Relaxed surfaces of Ca12Al8Sb15As (Pm)

Miller indices refer to the conventional cell with roughly a = 16.8 Å, b = 4.5 Å, c = 13.9 Å, beta = 89.9°. A slab's termination, or an adsorbate's site, needn't be the most stable one. Unless it was free, the lattice is the bulk crystal's, which may come from another functional.

A (001) slab (16 Al, 2 As, 24 Ca and 30 Sb atoms), relaxed in r2SCAN with the first 34 atoms held:
72
Lattice="8.9165 0 0 0 16.8162 0 0 0 28.9587" pbc="T T F"
Al 0 9.711 11.933
Al 4.458 9.711 11.933
Ca 2.229 5.228 12.585
Ca 6.687 5.228 12.585
Sb 0 2.826 12.651
Sb 4.458 2.826 12.651
As 0 7.305 12.67
As 4.458 7.305 12.67
Sb 2.229 11.126 12.768
Sb 6.687 11.126 12.768
Sb 2.229 15.655 12.77
Sb 6.687 15.655 12.77
Ca 0 13.467 12.882
Ca 4.458 13.467 12.882
Al 2.229 1.449 13.509
Al 6.687 1.449 13.509
Ca 2.229 8.341 14.37
Ca 6.687 8.341 14.37
Al 2.229 15.322 15.401
Al 6.687 15.322 15.401
Ca 0 3.251 15.995
Ca 4.458 3.251 15.995
Sb 2.229 1.096 16.149
Sb 6.687 1.096 16.149
Sb 2.229 5.569 16.079
Sb 6.687 5.569 16.079
Sb 0 9.482 16.213
Sb 4.458 9.482 16.213
Sb 0 13.961 16.266
Sb 4.458 13.961 16.266
Ca 2.229 11.646 16.357
Ca 6.687 11.646 16.357
Al 0 6.915 16.982
Al 4.458 6.915 16.982
Ca 2.229 8.106 7.886
Sb 6.687 1.019 8.877
Sb 2.229 1.063 8.894
Al 2.229 15.335 8.91
Al 6.687 15.298 8.931
Sb 4.545 9.452 9.204
Sb 8.83 9.452 9.204
Ca 4.502 3.214 9.35
Ca 8.872 3.214 9.35
Sb 2.229 5.535 9.397
Sb 6.687 5.524 9.377
Sb 0.014 13.896 9.369
Sb 4.445 13.896 9.369
Ca 6.687 11.617 9.588
Ca 2.229 11.573 9.658
Al 4.545 6.949 10.215
Al 8.83 6.949 10.215
Ca 0.001 0.049 10.967
Ca 4.457 0.049 10.967
Ca -0.001 16.713 17.959
Ca 4.459 16.713 17.959
Al 0.095 9.839 18.852
Al 4.363 9.839 18.852
Ca 6.687 5.156 19.225
Ca 2.229 5.113 19.295
Sb 4.472 2.859 19.541
Sb 8.903 2.859 19.541
Sb 6.687 11.228 19.64
Ca 0.037 13.56 19.616
Ca 4.421 13.56 19.616
Sb 0.084 7.264 19.709
Sb 4.374 7.264 19.709
Sb 2.229 11.273 19.654
Al 6.687 1.431 20.015
Al 2.229 1.466 19.995
Sb 6.687 15.708 20.04
Sb 2.229 15.748 20.055
Ca 6.687 8.589 21.059

A (001) slab (8 Al, 1 As, 12 Ca and 15 Sb atoms), relaxed in r2SCAN with the first 16 atoms held:
36
Lattice="4.4583 0 0 0 16.8162 0 0 0 28.0057" pbc="T T F"
Al 0 9.711 11.933
Ca 2.229 5.228 12.585
Sb 0 2.826 12.651
As 0 7.305 12.67
Sb 2.229 11.126 12.768
Sb 2.229 15.655 12.77
Ca 0 13.467 12.882
Al 2.229 1.449 13.509
Ca 2.229 8.341 14.37
Al 2.229 15.322 15.401
Ca 0 3.251 15.995
Sb 2.229 1.096 16.149
Sb 2.229 5.569 16.079
Sb 0 9.482 16.213
Sb 0 13.961 16.266
Ca 2.229 11.646 16.357
Ca 2.229 8.032 7.647
Sb 2.229 1.036 8.857
Al 2.229 15.317 8.918
Sb 0 9.468 9.124
Sb 2.229 5.542 9.339
Sb 0 13.891 9.312
Ca 0 3.152 9.374
Ca 2.229 11.666 9.669
Al 0 6.946 10.249
Ca 0 0.04 10.99
Al 0 6.956 17.113
Ca 0 16.711 17.975
Al 0 9.873 18.916
Ca 2.229 5.215 19.323
Sb 0 2.869 19.477
Sb 2.229 11.281 19.572
Ca 0 13.49 19.665
Sb 0 7.345 19.765
Al 2.229 1.477 20.016
Sb 2.229 15.746 20.047

A (100) slab (8 Al, 1 As, 12 Ca and 15 Sb atoms), relaxed in r2SCAN with the first 16 atoms held:
36
Lattice="4.4583 0 0 0 13.9387 0 0 0 30.1008" pbc="T T F"
Sb 2.229 1.814 11.987
Sb 2.229 8.785 12.003
Al 2.229 4.446 12.317
Al 2.229 11.426 12.292
Sb 0 5.313 13.677
Sb 0 12.289 13.655
Ca 0 1.929 14.175
Ca 0 8.907 14.178
Ca 2.229 5.407 15.991
Ca 2.229 12.412 15.967
Sb 2.229 1.818 16.517
Sb 2.229 8.796 16.498
Al 0 7.911 17.849
Al 0 0.986 17.933
Sb 0 12.282 18.133
Sb 0 5.267 18.155
Ca 0 4.893 7.78
Ca 0 11.828 7.763
Sb 0 1.704 7.89
Sb 0 8.648 7.902
Al 2.229 2.463 9.302
Al 2.229 9.417 9.313
Sb 2.229 5.177 9.731
Sb 2.229 12.14 9.705
Ca 0 0.103 10.783
Ca 0 7.068 10.81
Ca 2.229 3.489 19.278
Ca 2.229 10.615 19.431
As 0 1.742 20.303
Sb 0 8.623 20.465
Al 0 13.152 20.736
Al 0 5.875 20.806
Ca 2.229 1.555 22.114
Sb 2.229 5.048 22.202
Sb 2.229 12.381 22.153
Ca 2.229 8.155 22.366

A (010) slab (24 Al, 3 As, 36 Ca and 45 Sb atoms), relaxed in r2SCAN with the first 72 atoms held:
108
Lattice="13.9387 0 0 0.025 16.8161 0 0 0 30.6239" pbc="T T F"
Sb 1.789 1.138 11.968
Sb 8.76 1.154 11.968
Al 11.401 1.443 11.968
Al 4.421 1.467 11.968
Ca 5.382 5.142 11.968
Ca 12.387 5.118 11.968
Sb 8.771 5.648 11.968
Sb 1.793 5.667 11.968
Ca 3.4 8.45 11.968
Ca 10.479 8.455 11.968
Sb 5.113 11.219 11.968
Sb 12.279 11.164 11.968
Ca 1.619 11.565 11.968
Ca 8.476 11.741 11.968
Al 2.549 15.342 11.968
Al 9.536 15.379 11.968
Sb 5.19 15.692 11.968
Sb 12.17 15.664 11.968
Ca 6.964 0.012 14.197
Sb 5.288 2.827 14.197
Sb 12.264 2.805 14.197
Ca 1.904 3.325 14.197
Ca 8.882 3.329 14.197
Al 7.886 6.999 14.197
Al 0.961 7.083 14.197
Sb 5.242 7.306 14.197
Sb 12.257 7.283 14.197
As 1.701 9.488 14.197
Sb 8.658 9.588 14.197
Al 13.186 9.804 14.197
Al 6.014 9.871 14.197
Ca 5.033 13.537 14.197
Ca 12.092 13.477 14.197
Sb 1.689 13.966 14.197
Sb 8.673 14.02 14.197
Ca 0.027 16.805 14.197
Sb 1.789 1.138 16.427
Sb 8.76 1.154 16.427
Al 11.401 1.443 16.427
Al 4.421 1.467 16.427
Ca 5.382 5.142 16.427
Ca 12.387 5.118 16.427
Sb 8.771 5.648 16.427
Sb 1.793 5.667 16.427
Ca 3.4 8.45 16.427
Ca 10.479 8.455 16.427
Sb 5.113 11.219 16.427
Sb 12.279 11.164 16.427
Ca 1.619 11.565 16.427
Ca 8.476 11.741 16.427
Al 2.549 15.342 16.427
Al 9.536 15.379 16.427
Sb 5.19 15.692 16.427
Sb 12.17 15.664 16.427
Ca 6.964 0.012 18.656
Sb 5.288 2.827 18.656
Sb 12.264 2.805 18.656
Ca 1.904 3.325 18.656
Ca 8.882 3.329 18.656
Al 7.886 6.999 18.656
Al 0.961 7.083 18.656
Sb 5.242 7.306 18.656
Sb 12.257 7.283 18.656
As 1.701 9.488 18.656
Sb 8.658 9.588 18.656
Al 13.186 9.804 18.656
Al 6.014 9.871 18.656
Ca 5.033 13.537 18.656
Ca 12.092 13.477 18.656
Sb 1.689 13.966 18.656
Sb 8.673 14.02 18.656
Ca 0.027 16.805 18.656
Sb 1.732 1.196 7.323
Sb 8.711 1.204 7.32
Sb 5.248 15.626 7.316
Sb 12.221 15.61 7.318
Al 4.229 1.158 8.027
Al 11.211 1.151 8.021
Al 2.747 15.656 8.03
Al 9.724 15.664 8.02
Ca 6.966 0.008 9.68
Ca 13.961 16.811 9.682
Sb 5.273 2.883 9.764
Sb 12.248 2.87 9.766
Ca 1.895 3.269 9.805
Ca 8.872 3.277 9.802
Ca 12.09 13.536 9.806
Ca 5.064 13.576 9.791
Sb 1.706 13.924 9.772
Sb 8.688 13.948 9.766
Ca 1.598 11.522 20.721
Ca 5.376 5.181 20.82
Ca 12.376 5.17 20.829
Sb 1.804 5.58 20.819
Sb 12.214 11.248 20.821
Ca 8.507 11.696 20.822
Sb 8.758 5.581 20.857
Ca 3.432 8.438 20.892
Sb 5.134 11.292 20.852
Ca 10.463 8.435 20.952
Al 13.238 9.543 22.547
Al 0.764 7.28 22.556
Al 7.702 7.289 22.598
Al 6.187 9.584 22.595
As 1.647 9.502 22.94
Sb 5.197 7.241 23.29
Sb 12.226 7.234 23.345
Sb 8.692 9.646 23.294

A (102) slab (16 Al, 2 As, 24 Ca and 30 Sb atoms), relaxed in r2SCAN with the first 32 atoms held:
72
Lattice="4.4583 0 0 0 36.3872 0 0 0 29.1581" pbc="T T F"
Sb 0 8.589 11.835
Ca 2.229 -0.002 11.904
Ca 2.229 18.155 11.88
Sb 0 26.739 11.869
Sb 0 16.102 12.577
Sb 0 34.334 12.611
Al 2.229 7.646 13.156
Al 2.229 25.813 13.186
Sb 2.229 4.952 13.472
Sb 2.229 23.131 13.48
Sb 2.229 12.436 13.952
Sb 2.229 30.756 14.112
Al 0 14.025 14.27
Ca 0 2.974 14.414
Ca 0 21.167 14.423
Al 0 32.359 14.431
Ca 0 10.263 14.762
Ca 0 28.546 14.822
Al 0 17.394 14.904
Al 0 35.527 14.977
Sb 2.229 0.767 15.206
Sb 2.229 18.981 15.206
Sb 2.229 8.331 15.73
Sb 2.229 26.555 15.729
Al 2.229 5.652 16.031
Al 2.229 23.872 16.031
Sb 0 15.297 16.606
As 0 33.587 16.579
Ca 2.229 13.237 17.259
Sb 0 22.942 17.349
Ca 2.229 31.636 17.296
Sb 0 4.726 17.351
Sb 2.229 27.875 7.529
Sb 2.229 9.911 7.663
Al 0 29.19 8.194
Al 0 11.189 8.436
Ca 0 25.758 8.545
Ca 0 7.693 8.574
Sb 2.229 5.528 9.03
Sb 2.229 23.638 9.032
Al 2.229 3.187 9.984
Al 2.229 21.315 10.005
Sb 0 30.978 9.975
As 0 12.68 10.233
Sb 0 2.039 10.949
Ca 2.229 28.864 10.857
Ca 2.229 10.765 10.961
Sb 0 20.195 10.985
Ca 0 5.4 11.342
Ca 2.229 14.223 11.262
Ca 0 23.557 11.353
Ca 2.229 32.462 11.42
Ca 2.229 35.31 17.767
Ca 0 7.902 17.86
Ca 2.229 17.161 17.851
Ca 0 26.151 17.856
Sb 0 11.247 18.233
Sb 0 29.56 18.207
Ca 2.229 2.529 18.311
Ca 2.229 20.779 18.331
Sb 0 0.404 19.228
Al 2.229 10.128 19.213
Al 2.229 28.419 19.177
Sb 0 18.677 19.264
Sb 2.229 7.799 20.175
Sb 2.229 26.093 20.163
Ca 0 5.667 20.647
Ca 0 23.951 20.645
Al 0 2.217 20.984
Al 0 20.504 21.006
Sb 2.229 3.537 21.634
Sb 2.229 21.828 21.646
